Relaxed point defects in MgZnTe2 (P-4m2)

Each is one defect in a periodic cell, named by the atoms that it adds and removes. Nearby atoms may have rearranged, and its site needn't be the most stable one. Unless it was free, the lattice is the bulk crystal's, which may come from another functional.

Li in place of one Mg atom (LiMg11Te24Zn12, charge +1), loosely relaxed in r2SCAN+rVV10:
48
Lattice="-4.4091 -8.8182 -6.3188 4.4091 -8.8182 6.3188 -8.8182 4.4091 6.3188" pbc="T T T"
Zn -2.208 -11.093 -3.155
Zn -7.185 -6.685 -2.778
Te -2.261 -4.487 -1.774
Te -2.227 -13.286 -1.657
Te -6.57 -8.908 -1.686
Te -2.191 -8.853 -1.716
Te -6.695 -4.401 -1.69
Mg -4.433 -13.162 -0.009
Mg -0.013 -8.891 -0.013
Mg -4.364 -8.802 0.014
Mg -0.103 -4.457 -0.006
Mg -4.418 -4.419 -0.047
Li -0.373 -0.357 0.018
Mg -8.711 -8.794 0.089
Mg -8.789 -4.271 0.151
Te 0.624 -15.69 1.09
Te -0.088 -11.125 1.645
Te -0.032 -6.676 1.629
Te -4.376 -6.581 1.632
Te -4.327 -2.22 1.65
Te -4.53 -11.014 1.721
Te -8.809 -6.55 1.679
Te 0.046 -2.302 1.675
Te -8.538 -2.071 1.748
Zn -2.289 -10.999 3.105
Zn 2.13 -6.651 3.141
Zn -2.19 -6.642 3.14
Zn -6.569 -6.406 3.076
Zn -10.773 -2.282 3.089
Zn -2.123 -2.328 3.095
Zn 2.071 -11.041 3.177
Zn -6.685 -10.755 3.275
Zn -6.401 -2.173 3.272
Te -2.226 -8.836 4.627
Te 2.161 -8.844 4.576
Te -6.559 -8.528 4.609
Te -2.207 -4.459 4.653
Te -6.565 -4.349 4.711
Te -6.567 -0.003 4.794
Te -6.864 -12.604 5.241
Mg 0.016 -8.88 6.24
Mg -8.77 -8.814 6.187
Mg -4.406 -8.757 6.31
Mg -4.349 -4.344 6.365
Te -0.09 -6.625 7.94
Te -4.497 -6.564 8.021
Te -4.417 -2.167 8.064
Zn -2.308 -7.164 9.179

Li in place of one Mg atom (LiMg23Te48Zn24, charge -1), relaxed in r2SCAN+rVV10:
96
Lattice="0 8.8182 12.6376 8.8182 -13.2274 0 8.8182 13.2274 0" pbc="T T T"
Mg 8.819 -8.866 0.027
Mg 4.396 -4.4 0.002
Mg 8.816 -4.411 0.001
Mg 13.236 -4.4 0.004
Li 0.005 0.004 0.007
Mg 8.819 0.001 -0.001
Mg 4.396 4.397 0.003
Mg 8.817 4.409 0.002
Mg 13.238 4.398 0.001
Mg 8.816 8.872 0.027
Te 8.819 -11.077 1.636
Te 8.82 11.083 1.636
Te 8.819 -6.616 1.667
Te 4.398 -2.2 1.674
Te 8.817 -2.204 1.67
Te 13.236 -2.198 1.675
Te 4.401 2.2 1.68
Te 8.817 2.203 1.672
Te 13.237 2.2 1.677
Te 4.408 6.61 1.675
Te 8.818 6.614 1.664
Te 13.227 6.611 1.673
Zn 6.599 -2.204 3.147
Zn 11.034 -2.204 3.148
Zn 2.149 2.208 3.135
Zn 6.602 2.196 3.149
Zn 11.034 2.194 3.147
Zn 15.487 2.211 3.131
Zn 6.668 11.02 3.132
Zn 10.968 11.015 3.134
Zn 6.616 -6.617 3.163
Zn 11.018 -6.618 3.166
Zn 6.618 6.612 3.162
Zn 11.018 6.609 3.161
Te 6.612 -4.406 4.645
Te 11.023 -4.405 4.647
Te 2.207 0 4.649
Te 6.611 -0.003 4.647
Te 11.022 -0.003 4.647
Te 15.428 0.002 4.644
Te 6.614 4.4 4.644
Te 11.022 4.396 4.642
Te 11.028 8.814 4.649
Te 2.209 4.405 4.654
Te 15.426 4.409 4.652
Te 6.61 8.818 4.65
Mg 8.816 -8.802 6.325
Mg 8.816 -4.408 6.329
Mg 4.394 -0.004 6.313
Mg 8.816 -0.016 6.319
Mg 13.24 0 6.311
Mg 4.408 4.407 6.322
Mg 8.818 4.399 6.319
Mg 13.228 4.408 6.32
Mg 4.412 8.819 6.324
Mg 8.818 8.814 6.322
Mg 13.225 8.818 6.325
Mg 8.817 13.233 6.309
Te 8.819 -6.615 7.991
Te 8.82 -2.2 7.987
Te 4.408 2.199 7.994
Te 8.818 2.195 7.99
Te 13.228 2.202 7.993
Te 4.408 6.606 7.99
Te 8.819 6.604 7.997
Te 13.23 6.607 7.99
Te 4.41 11.031 7.985
Te 8.82 11.024 7.995
Te 13.23 11.028 7.987
Te 8.818 15.435 7.992
Zn 6.612 -2.263 9.501
Zn 11.028 -2.262 9.5
Zn 6.612 2.186 9.485
Zn 11.023 2.188 9.485
Zn 6.608 6.613 9.483
Zn 11.03 6.612 9.482
Zn 2.21 6.674 9.505
Zn 15.429 6.672 9.505
Zn 6.609 11.019 9.479
Zn 11.031 11.019 9.48
Zn 6.614 15.444 9.488
Zn 11.021 15.446 9.487
Te 6.619 -0.015 10.96
Te 11.019 -0.014 10.959
Te 2.201 4.421 10.959
Te 6.61 4.401 10.966
Te 11.024 4.402 10.967
Te 15.433 4.421 10.96
Te 2.148 8.822 11.005
Te 6.613 8.817 10.976
Te 11.024 8.816 10.975
Te 15.496 8.82 11.005
Te 6.61 13.227 10.969
Te 11.025 13.23 10.967
Mg 4.358 8.821 12.611
Mg 13.28 8.82 12.608

Li in place of one Mg atom (LiMg23Te48Zn24, atomic moments summing to 0.6 μB), relaxed in r2SCAN+rVV10:
96
Lattice="0 8.8182 12.6376 8.8182 -13.2274 0 8.8182 13.2274 0" pbc="T T T"
Te 8.824 -11.098 1.666
Te 8.823 -6.658 1.654
Te 4.399 -2.199 1.676
Te 8.82 -2.217 1.665
Te 13.242 -2.195 1.672
Te 4.402 2.201 1.681
Te 8.823 2.215 1.664
Te 13.244 2.193 1.671
Te 4.415 6.616 1.659
Te 13.235 6.61 1.657
Te 8.823 6.654 1.653
Te 8.816 11.098 1.667
Zn 6.621 -6.626 3.142
Zn 11.025 -6.623 3.14
Zn 6.608 -2.208 3.141
Zn 11.033 -2.207 3.138
Zn 2.174 2.206 3.146
Zn 6.613 2.199 3.143
Zn 11.036 2.196 3.137
Zn 15.466 2.196 3.139
Zn 6.622 6.623 3.14
Zn 11.026 6.62 3.138
Zn 6.643 11.033 3.146
Zn 10.99 11.034 3.143
Te 6.623 -4.417 4.626
Te 11.024 -4.414 4.624
Te 6.621 -0.005 4.637
Te 11.024 -0.005 4.634
Te 2.214 4.413 4.646
Te 6.623 4.411 4.626
Te 11.02 4.407 4.621
Te 15.433 4.405 4.64
Te 6.613 8.819 4.64
Te 11.026 8.818 4.636
Te 2.223 0.005 4.662
Te 15.416 0.003 4.661
Mg 8.821 -8.806 6.313
Mg 8.823 -4.41 6.309
Mg 4.419 0.002 6.319
Mg 8.823 -0.016 6.311
Mg 13.22 -0.002 6.321
Mg 4.421 4.413 6.313
Mg 8.822 4.403 6.308
Mg 13.223 4.408 6.303
Mg 4.407 8.818 6.31
Mg 8.82 8.821 6.313
Mg 13.233 8.816 6.303
Mg 8.82 13.235 6.313
Te 8.828 -6.609 7.986
Te 8.826 -2.21 7.985
Te 4.417 2.207 7.995
Te 8.822 2.193 7.988
Te 13.23 2.208 7.992
Te 4.414 6.614 7.986
Te 8.821 6.607 7.99
Te 13.229 6.607 7.975
Te 4.413 11.021 7.985
Te 8.822 11.025 7.992
Te 13.233 11.017 7.977
Te 8.823 15.444 7.992
Zn 6.613 -2.265 9.473
Zn 11.035 -2.266 9.49
Zn 6.621 2.187 9.481
Zn 11.026 2.189 9.477
Zn 6.614 6.614 9.477
Zn 11.031 6.614 9.469
Zn 2.218 6.671 9.494
Zn 15.429 6.666 9.471
Zn 6.614 11.018 9.475
Zn 11.033 11.019 9.471
Zn 6.619 15.45 9.479
Zn 11.027 15.45 9.482
Te 6.624 -0.031 10.947
Te 11.028 -0.025 10.953
Te 2.208 4.434 10.958
Te 6.617 4.4 10.96
Te 11.028 4.402 10.957
Te 15.437 4.437 10.95
Te 2.154 8.82 11.003
Te 6.614 8.817 10.97
Te 11.025 8.814 10.964
Te 15.485 8.811 10.984
Te 6.618 13.234 10.958
Te 11.034 13.232 10.957
Li 8.813 -4.406 12.565
Mg 8.824 -0.088 12.629
Mg 4.407 4.421 12.635
Mg 8.822 4.388 12.631
Mg 13.239 4.423 12.63
Mg 4.369 8.821 12.613
Mg 8.821 8.817 12.63
Mg 13.275 8.817 12.596
Mg 4.41 13.218 12.634
Mg 8.826 13.248 12.628
Mg 13.244 13.213 12.629
Mg 8.82 17.727 12.631

Sb in place of one Te atom (Mg12SbTe23Zn12, charge +3), loosely relaxed in r2SCAN+rVV10:
48
Lattice="-4.4091 -8.8182 -6.3188 4.4091 -8.8182 6.3188 -8.8182 4.4091 6.3188" pbc="T T T"
Zn -6.815 -6.286 -2.777
Te -6.557 -8.661 -1.718
Te -2.178 -4.409 -1.646
Te -2.148 -8.872 -1.502
Te -6.673 -4.13 -1.497
Te -2.172 -13.82 -1.32
Mg -8.755 -8.836 0.005
Mg -4.383 -4.408 0.042
Mg -4.454 -8.786 0.058
Mg -8.874 -4.465 0.125
Sb -1.52 -15.362 1.054
Te -4.403 -11.037 1.649
Te -0.013 -11.128 1.68
Te -4.353 -6.589 1.677
Te 0.048 -6.543 1.673
Te -8.724 -2.235 1.725
Te -4.331 -2.205 1.684
Te 0.029 -2.099 1.689
Te -8.709 -6.691 1.762
Zn -10.946 -6.089 2.836
Zn -6.595 -11.067 3.119
Zn -2.24 -10.91 3.122
Zn -2.154 -6.529 3.134
Zn -6.454 -6.588 3.233
Zn -6.494 -2.249 3.172
Zn -2.178 -2.087 3.171
Zn -10.392 -2.244 3.653
Te 2.109 -9.13 4.396
Te -6.447 -8.874 4.601
Te -2.194 -8.741 4.571
Te -2.158 -4.316 4.585
Te -6.656 -13.169 4.748
Te -6.569 -4.412 4.695
Te -6.555 -0.047 4.685
Mg -8.715 -8.203 5.804
Mg 4.161 -8.893 6.137
Mg 0.001 -8.981 6.171
Mg -4.295 -8.878 6.333
Mg -4.324 -4.389 6.284
Mg -8.754 0.071 6.348
Mg -0.144 -4.435 6.403
Mg -8.687 -4.417 6.466
Te -0.013 -6.779 7.943
Te -4.265 -6.636 7.913
Te -4.366 -2.223 7.984
Zn -6.511 -6.854 9.247
Zn -6.571 -2.501 9.368
Zn -2.443 -6.613 9.781

Sb in place of one Te atom (Mg12SbTe23Zn12, charge +2, atomic moments summing to 0.5 μB), relaxed in r2SCAN+rVV10:
48
Lattice="-4.4091 -8.8182 -6.3188 4.4091 -8.8182 6.3188 -8.8182 4.4091 6.3188" pbc="T T T"
Sb -4.36 -7.45 -4.298
Zn -2.166 -10.914 -3.083
Zn -6.627 -6.816 -3.061
Te -2.272 -4.425 -1.788
Te -2.308 -13.2 -1.731
Te -6.535 -4.501 -1.747
Te -2.194 -8.788 -1.516
Te -6.776 -8.867 -1.424
Mg -0.083 -4.25 -0.112
Mg -8.7 -4.449 -0.018
Mg -4.41 -4.42 0.009
Mg -4.475 -8.796 0.087
Mg 0.074 -8.658 0.119
Te -8.723 -2.227 1.628
Te -4.366 -11.031 1.663
Te -0.016 -11.002 1.66
Te -8.842 -6.572 1.74
Te -4.417 -6.585 1.708
Te -0.049 -6.371 1.673
Te -4.407 -2.224 1.699
Te -0.075 -1.609 1.869
Zn -6.571 -11.028 3.091
Zn -2.212 -11.067 3.18
Zn -6.602 -6.605 3.18
Zn -2.231 -6.602 3.189
Zn -10.791 -2.302 3.18
Zn -6.591 -2.224 3.203
Zn -2.353 -2.147 3.337
Te -6.41 -13.257 4.523
Te 2.099 -8.833 4.526
Te -6.54 -8.858 4.621
Te -2.176 -8.84 4.613
Te -6.66 0.031 4.65
Te -6.631 -4.409 4.682
Te -2.187 -4.405 4.667
Mg -8.828 -8.365 5.933
Mg -0.015 -8.874 6.323
Mg -4.348 -8.812 6.313
Mg -4.403 -4.39 6.31
Mg -0.018 -4.432 6.378
Mg -4.595 0.008 6.476
Te 0.087 -6.681 7.968
Te -4.349 -6.609 7.956
Te -4.419 -2.237 8.037
Zn -2.128 -6.663 9.403
Zn -6.569 -6.64 9.358
Zn -6.643 -2.181 9.418
Mg -4.343 -4.392 12.095

Sb in place of one Te atom (Mg24SbTe47Zn24, charge -1), relaxed in r2SCAN+rVV10:
96
Lattice="0 8.8182 12.6376 8.8182 -13.2274 0 8.8182 13.2274 0" pbc="T T T"
Mg 8.817 -8.841 0.032
Mg 4.404 -4.407 0.006
Mg 8.813 -4.397 0.009
Mg 13.225 -4.409 0.006
Mg 4.383 0.031 0.016
Mg 8.812 0.013 0.007
Mg 13.242 0.024 0.012
Mg 17.632 0.023 0.032
Mg 4.385 4.38 0.013
Mg 8.814 4.397 0.002
Mg 13.243 4.383 0.01
Mg 8.814 8.811 0.003
Sb 8.821 -11.022 1.614
Te 8.811 -6.582 1.671
Te 4.401 -2.199 1.673
Te 8.818 -2.189 1.679
Te 13.236 -2.201 1.675
Te 4.404 2.204 1.702
Te 8.816 2.205 1.683
Te 13.226 2.204 1.698
Te 4.395 6.609 1.671
Te 8.813 6.6 1.673
Te 13.231 6.609 1.672
Te 8.818 10.992 1.673
Zn 2.082 2.197 3.088
Zn 11.029 2.203 3.148
Zn 15.547 2.206 3.071
Zn 6.62 -6.633 3.175
Zn 11.003 -6.635 3.169
Zn 6.606 -2.198 3.162
Zn 11.031 -2.201 3.162
Zn 6.605 2.207 3.151
Zn 6.602 6.613 3.158
Zn 11.024 6.611 3.158
Zn 6.628 11.049 3.176
Zn 11.01 11.043 3.172
Te 6.609 -4.405 4.645
Te 11.021 -4.409 4.644
Te 6.614 4.409 4.65
Te 11.017 4.406 4.647
Te 6.608 8.818 4.644
Te 11.022 8.816 4.644
Te 2.217 0.004 4.663
Te 6.617 0.006 4.654
Te 11.021 0.004 4.653
Te 15.416 0.012 4.656
Te 2.212 4.402 4.654
Te 15.413 4.399 4.65
Mg 8.811 -8.819 6.284
Mg 8.815 -4.416 6.321
Mg 4.401 -0.007 6.32
Mg 8.818 -0.004 6.327
Mg 13.236 -0.007 6.318
Mg 4.394 4.416 6.307
Mg 8.815 4.42 6.318
Mg 13.231 4.415 6.308
Mg 4.405 8.82 6.319
Mg 8.814 8.828 6.316
Mg 13.224 8.821 6.32
Mg 8.813 13.222 6.29
Te 8.816 -6.63 7.987
Te 8.817 -2.211 7.999
Te 4.406 2.211 7.979
Te 8.819 2.217 7.99
Te 13.229 2.211 7.979
Te 4.419 6.611 7.985
Te 8.814 6.623 7.998
Te 13.21 6.61 7.987
Te 4.399 11.019 7.999
Te 8.816 11.027 7.997
Te 13.236 11.019 8.002
Te 8.817 15.429 7.979
Zn 6.618 -2.212 9.507
Zn 11.02 -2.211 9.504
Zn 6.606 2.211 9.475
Zn 11.031 2.21 9.477
Zn 2.208 6.61 9.466
Zn 6.608 6.632 9.486
Zn 11.02 6.63 9.486
Zn 15.425 6.608 9.465
Zn 6.609 11.024 9.481
Zn 11.024 11.024 9.48
Zn 6.616 15.422 9.47
Zn 11.019 15.424 9.469
Te 6.615 0.022 10.955
Te 11.018 0.019 10.957
Te 2.202 4.403 10.958
Te 6.613 4.42 10.963
Te 11.017 4.419 10.964
Te 15.428 4.401 10.958
Te 2.201 8.793 10.958
Te 6.604 8.827 10.98
Te 11.022 8.826 10.979
Te 15.429 8.788 10.958
Te 6.604 13.227 10.972
Te 11.026 13.228 10.97

Sb in place of one Te atom (Mg24SbTe47Zn24, charge +1), relaxed in r2SCAN+rVV10:
96
Lattice="0 8.8182 12.6376 8.8182 -13.2274 0 8.8182 13.2274 0" pbc="T T T"
Mg 4.433 -4.379 0.038
Mg 13.219 -4.379 0.029
Mg 4.448 0.015 0.025
Mg 8.824 -0.02 0.02
Mg 13.197 0.01 0.016
Mg 4.413 4.39 0.028
Mg 13.222 4.387 0.023
Mg 8.819 4.484 0.01
Mg 8.831 -4.504 0.06
Te 8.82 -6.836 1.647
Te 8.828 2.234 1.642
Te 8.819 6.773 1.63
Te 4.415 -2.171 1.707
Te 8.823 -2.248 1.688
Te 13.228 -2.175 1.701
Te 4.434 2.194 1.704
Te 13.236 2.187 1.698
Te 4.412 6.62 1.663
Te 13.231 6.615 1.665
Te 8.823 11.78 1.822
Sb 8.833 -11.597 1.877
Zn 11.027 -6.676 3.147
Zn 11.016 2.223 3.14
Zn 6.618 6.664 3.136
Zn 11.022 6.661 3.138
Zn 6.615 -6.674 3.151
Zn 6.629 -2.213 3.19
Zn 11.017 -2.216 3.19
Zn 2.25 2.082 3.205
Zn 15.425 2.082 3.209
Zn 6.654 2.22 3.156
Zn 6.539 11.188 3.252
Zn 11.101 11.19 3.26
Te 6.619 -4.452 4.625
Te 11.024 -4.457 4.621
Te 11.008 0.016 4.641
Te 2.203 4.343 4.624
Te 15.442 4.342 4.625
Te 6.641 4.446 4.614
Te 11.002 4.442 4.612
Te 6.655 8.895 4.589
Te 10.976 8.895 4.588
Te 6.643 0.013 4.651
Te 2.299 0.032 4.865
Te 15.349 0.024 4.862
Mg 8.822 -4.415 6.293
Mg 8.828 0.016 6.328
Mg 4.43 4.383 6.279
Mg 8.823 4.409 6.318
Mg 13.211 4.371 6.275
Mg 4.437 8.826 6.263
Mg 8.815 8.843 6.325
Mg 13.197 8.83 6.255
Mg 8.821 17.607 6.3
Mg 4.536 0.048 6.434
Mg 13.108 0.036 6.431
Mg 8.823 13.241 6.416
Te 4.465 6.605 7.925
Te 13.179 6.599 7.909
Te 8.831 -6.628 7.95
Te 8.821 -2.213 7.968
Te 8.828 2.211 8.019
Te 8.824 6.62 7.976
Te 4.445 11.003 7.975
Te 8.821 11.013 8.035
Te 13.193 11.007 7.967
Te 4.437 2.258 8.068
Te 13.212 2.251 8.066
Te 8.822 15.465 8.052
Zn 15.393 6.58 9.342
Zn 6.578 -2.208 9.392
Zn 11.059 -2.21 9.401
Zn 2.253 6.586 9.375
Zn 6.649 2.225 9.53
Zn 11.006 2.224 9.537
Zn 6.636 6.604 9.476
Zn 11.017 6.607 9.466
Zn 6.619 11.013 9.512
Zn 11.022 11.015 9.512
Zn 6.617 15.439 9.526
Zn 11.028 15.444 9.52
Te 2.352 8.799 10.842
Te 15.279 8.786 10.818
Te 6.594 -0.056 10.959
Te 11.044 -0.054 10.964
Te 6.643 4.422 11.009
Te 11.014 4.427 11.002
Te 2.235 4.473 10.983
Te 15.412 4.481 10.975
Te 6.629 8.8 10.975
Te 11.015 8.8 10.97
Te 6.61 13.232 10.988
Te 11.027 13.233 10.984
Mg 8.807 -4.228 12.088
Mg 8.816 -0.211 12.549
Mg 8.82 17.783 12.568

Sb in place of one Te atom (Mg24SbTe47Zn24, atomic moments summing to 0.5 μB), relaxed in r2SCAN+rVV10:
96
Lattice="0 8.8182 12.6376 8.8182 -13.2274 0 8.8182 13.2274 0" pbc="T T T"
Mg 8.815 -4.479 0.026
Mg 4.406 -4.404 0.006
Mg 13.226 -4.409 0.004
Mg 4.408 0.024 0.022
Mg 8.812 -0.013 0.016
Mg 13.215 0.015 0.016
Mg 4.414 4.391 0.018
Mg 8.816 4.423 0.009
Mg 13.22 4.391 0.013
Mg 8.815 8.897 0.021
Te 8.816 -6.744 1.666
Te 4.406 -2.197 1.673
Te 8.818 -2.246 1.675
Te 13.23 -2.203 1.672
Te 4.418 2.208 1.702
Te 8.819 2.205 1.674
Te 13.223 2.204 1.695
Te 4.409 6.611 1.671
Te 13.227 6.61 1.668
Te 8.817 6.656 1.666
Te 8.817 11.156 1.673
Sb 8.824 -11.023 1.782
Zn 6.608 -6.652 3.161
Zn 11.025 -6.648 3.159
Zn 6.612 -2.211 3.161
Zn 11.026 -2.212 3.16
Zn 2.187 2.219 3.166
Zn 6.624 2.209 3.163
Zn 11.02 2.205 3.158
Zn 15.457 2.201 3.159
Zn 6.616 6.625 3.159
Zn 11.021 6.624 3.156
Zn 6.612 11.065 3.168
Zn 11.025 11.068 3.169
Te 6.616 -4.429 4.628
Te 11.014 -4.428 4.629
Te 6.621 -0.001 4.648
Te 11.021 -0.002 4.645
Te 6.623 4.418 4.646
Te 11.014 4.415 4.641
Te 6.623 8.839 4.628
Te 11.01 8.838 4.626
Te 2.219 0.015 4.68
Te 15.414 0.008 4.682
Te 2.222 4.414 4.684
Te 15.411 4.4 4.673
Mg 8.814 -4.419 6.311
Mg 4.422 0.008 6.332
Mg 8.821 0.001 6.319
Mg 13.214 0.004 6.333
Mg 4.427 4.418 6.33
Mg 8.819 4.419 6.322
Mg 13.205 4.409 6.325
Mg 17.631 4.404 6.315
Mg 4.411 8.811 6.302
Mg 8.816 8.823 6.319
Mg 13.218 8.808 6.302
Mg 8.818 13.231 6.322
Te 8.817 -6.618 7.992
Te 8.818 -2.21 7.986
Te 4.405 2.217 8.001
Te 8.82 2.209 7.993
Te 13.234 2.213 8.002
Te 4.428 6.619 8
Te 8.815 6.618 8.002
Te 13.204 6.608 7.995
Te 4.428 11.012 7.977
Te 8.815 11.023 7.995
Te 13.205 11.013 7.974
Te 8.818 15.436 7.998
Zn 6.594 -2.215 9.443
Zn 11.042 -2.213 9.444
Zn 6.613 2.221 9.474
Zn 11.028 2.215 9.474
Zn 2.211 6.604 9.464
Zn 6.621 6.62 9.502
Zn 11.011 6.611 9.499
Zn 15.422 6.6 9.458
Zn 6.62 11.023 9.486
Zn 11.014 11.023 9.484
Zn 6.623 15.436 9.492
Zn 11.016 15.442 9.491
Te 6.583 -0.01 10.932
Te 11.054 -0.01 10.934
Te 2.232 8.821 10.939
Te 15.395 8.815 10.936
Te 2.199 4.422 10.975
Te 6.619 4.406 10.978
Te 11.014 4.401 10.979
Te 15.434 4.419 10.972
Te 6.61 8.825 10.981
Te 11.013 8.82 10.976
Te 6.612 13.228 10.972
Te 11.021 13.23 10.969
Mg 8.807 -4.313 12.52
Mg 8.816 -0.096 12.518

Ag in place of one Zn atom (AgMg12Te24Zn11, charge +1), relaxed in r2SCAN+rVV10:
48
Lattice="-4.4091 -8.8182 -6.3188 4.4091 -8.8182 6.3188 -8.8182 4.4091 6.3188" pbc="T T T"
Zn -7.144 -6.598 -2.806
Ag -2.156 -6.591 -2.357
Te -6.611 -8.836 -1.668
Te -2.123 -13.284 -1.615
Te -6.639 -4.358 -1.638
Te -2.168 -9.094 -1.444
Te -2.178 -4.098 -1.429
Mg -13.074 -4.484 -0.056
Mg -8.986 -4.419 -0.138
Mg -4.38 -13.182 -0.045
Mg -4.411 -8.824 0.048
Mg -4.423 -4.418 0.04
Mg 0.017 -8.858 0.137
Mg 0.008 -4.389 0.145
Te -9.546 -2.189 1.442
Te 0.818 -15.434 1.461
Te -8.867 -6.557 1.592
Te -4.432 -11.044 1.674
Te -4.359 -6.604 1.667
Te 0.031 -6.626 1.745
Te -4.429 -2.197 1.696
Te 0.043 -11.083 1.758
Te 0.07 -2.159 1.758
Zn -6.678 -11.04 3.048
Zn -6.628 -6.557 2.977
Zn -2.224 -10.997 3.111
Zn -2.177 -2.228 3.129
Zn -10.959 -6.686 3.22
Zn -2.182 -6.631 3.195
Zn -6.222 -2.193 3.539
Te -6.651 -13.316 4.407
Te -6.66 -8.758 4.4
Te -6.692 -4.458 4.625
Te -2.204 -4.404 4.643
Te -6.693 0.065 4.637
Te -2.211 -8.854 4.668
Te 2.285 -8.762 4.698
Mg -4.555 -8.798 6.132
Mg 0.037 -8.87 6.272
Mg -8.663 -8.755 6.262
Mg -4.44 -4.44 6.268
Mg -4.452 0.022 6.306
Te -4.491 -6.67 7.886
Te -0.013 -6.631 7.886
Te -4.469 -2.217 7.904
Zn -2.27 -6.679 9.272
Zn -6.573 -6.534 9.518
Zn -6.57 -2.198 9.51

Ag in place of one Zn atom (AgMg12Te24Zn11, charge +3), relaxed in r2SCAN+rVV10:
48
Lattice="-4.4091 -8.8182 -6.3188 4.4091 -8.8182 6.3188 -8.8182 4.4091 6.3188" pbc="T T T"
Zn -7.175 -6.576 -2.849
Ag -2.25 -6.652 -2.493
Te -6.632 -8.806 -1.7
Te -6.642 -4.348 -1.677
Te -2.127 -13.27 -1.604
Te -2.129 -9.089 -1.306
Te -2.171 -4.192 -1.343
Mg -8.968 -4.457 -0.162
Mg -4.414 -13.148 -0.063
Mg -4.493 -8.77 0.047
Mg -4.497 -4.419 0.06
Mg 0.142 -8.852 0.206
Mg 0.103 -4.394 0.169
Te 0.803 -15.441 1.418
Te -9.552 -2.225 1.414
Te -8.859 -6.566 1.613
Te -4.426 -11.018 1.663
Te -4.362 -6.588 1.7
Te -4.418 -2.176 1.676
Te 0.051 -11.105 1.805
Te 0.04 -6.612 1.8
Te 0.069 -2.138 1.8
Zn -6.69 -11.034 3.037
Zn -6.631 -6.571 3.011
Zn -2.24 -10.967 3.118
Zn -2.207 -2.212 3.128
Zn -10.942 -6.627 3.211
Zn -2.191 -6.592 3.22
Zn -6.192 -2.197 3.536
Te -6.633 -13.302 4.386
Te -6.659 -8.779 4.405
Te -6.686 -4.458 4.613
Te -2.226 -4.37 4.64
Te -6.678 0.064 4.61
Te -2.217 -8.827 4.652
Te 2.289 -8.816 4.694
Mg -4.541 -8.785 6.133
Mg -8.666 -8.718 6.25
Mg -8.656 4.274 6.221
Mg 0.018 -8.852 6.257
Mg -4.451 -4.463 6.274
Mg -4.459 0.02 6.298
Te -0.025 -6.607 7.846
Te -4.491 -6.692 7.911
Te -4.464 -2.228 7.891
Zn -2.26 -6.673 9.265
Zn -6.551 -6.632 9.526
Zn -6.535 -2.213 9.491

Ag in place of one Zn atom (AgMg24Te48Zn23, charge -1), relaxed in r2SCAN+rVV10:
96
Lattice="0 8.8182 12.6376 8.8182 -13.2274 0 8.8182 13.2274 0" pbc="T T T"
Mg 4.404 -4.401 0.005
Mg 8.81 -4.417 0.004
Mg 13.224 -4.42 0.01
Mg 4.426 0.017 0.011
Mg 8.811 0.004 0.003
Mg 13.22 0.001 0.002
Mg 17.61 0.013 0.006
Mg 4.431 4.395 0.007
Mg 8.814 8.825 0.007
Te 8.724 -11.02 1.604
Te 4.51 2.207 1.613
Te 8.819 -6.611 1.672
Te 4.397 -2.209 1.678
Te 8.814 -2.205 1.672
Te 13.232 -2.205 1.673
Te 8.848 2.208 1.667
Te 13.193 2.207 1.666
Te 4.392 6.615 1.672
Te 8.803 6.61 1.672
Te 13.22 6.61 1.669
Te 8.825 11.017 1.672
Zn 6.629 2.204 3.123
Zn 15.422 2.205 3.108
Zn 6.613 -6.626 3.158
Zn 11.014 -6.604 3.198
Zn 6.603 -2.194 3.163
Zn 11.023 -2.186 3.157
Ag 2.206 2.194 3.153
Zn 11.02 2.203 3.154
Zn 6.59 6.605 3.161
Zn 11.012 6.584 3.153
Zn 6.627 11.038 3.163
Zn 11.018 10.998 3.202
Te 6.611 -4.412 4.646
Te 11.017 -4.365 4.649
Te 11.021 0.011 4.65
Te 15.42 0.016 4.644
Te 6.615 4.4 4.647
Te 11.017 4.392 4.649
Te 15.416 4.398 4.641
Te 6.608 8.821 4.647
Te 11.019 8.76 4.648
Te 6.621 0.01 4.65
Te 2.192 4.504 4.703
Te 11.021 13.121 4.708
Mg 8.819 -8.787 6.31
Mg 8.815 -4.404 6.328
Mg 4.394 -0.019 6.317
Mg 8.813 0 6.317
Mg 13.231 0.003 6.313
Mg 4.384 4.445 6.309
Mg 8.807 4.402 6.309
Mg 13.225 4.4 6.308
Mg 4.4 8.825 6.324
Mg 8.815 8.814 6.319
Mg 13.22 8.811 6.322
Mg 8.824 13.212 6.313
Te 8.798 -6.601 8.016
Te 8.819 -2.198 8.002
Te 4.402 2.218 7.97
Te 8.819 2.205 7.991
Te 13.223 2.205 7.991
Te 4.417 6.631 8.015
Te 8.818 6.599 7.984
Te 13.22 6.596 7.986
Te 4.405 11.032 7.998
Te 8.798 11.01 8.006
Te 13.239 11.007 8.009
Te 8.814 15.444 7.972
Zn 6.615 -2.21 9.492
Zn 11.024 -2.198 9.498
Zn 6.594 2.211 9.454
Zn 11.022 2.19 9.482
Zn 2.2 6.635 9.488
Zn 6.621 6.61 9.479
Zn 11.019 6.598 9.474
Zn 15.415 6.604 9.484
Zn 6.607 11.021 9.491
Zn 11.017 11.016 9.475
Zn 6.625 15.44 9.46
Zn 11.019 15.443 9.455
Te 6.597 0.02 10.941
Te 6.621 13.248 10.946
Te 11.022 0.006 10.978
Te 2.201 4.413 10.962
Te 6.609 4.405 10.962
Te 11.02 4.401 10.967
Te 15.426 4.402 10.97
Te 2.202 8.824 10.98
Te 6.62 8.803 10.958
Te 11.016 8.804 10.962
Te 15.413 8.799 10.959
Te 11.018 13.236 10.951
Mg 8.79 -0.011 12.636
Mg 8.814 13.227 12.633
Mg 13.221 13.226 12.629
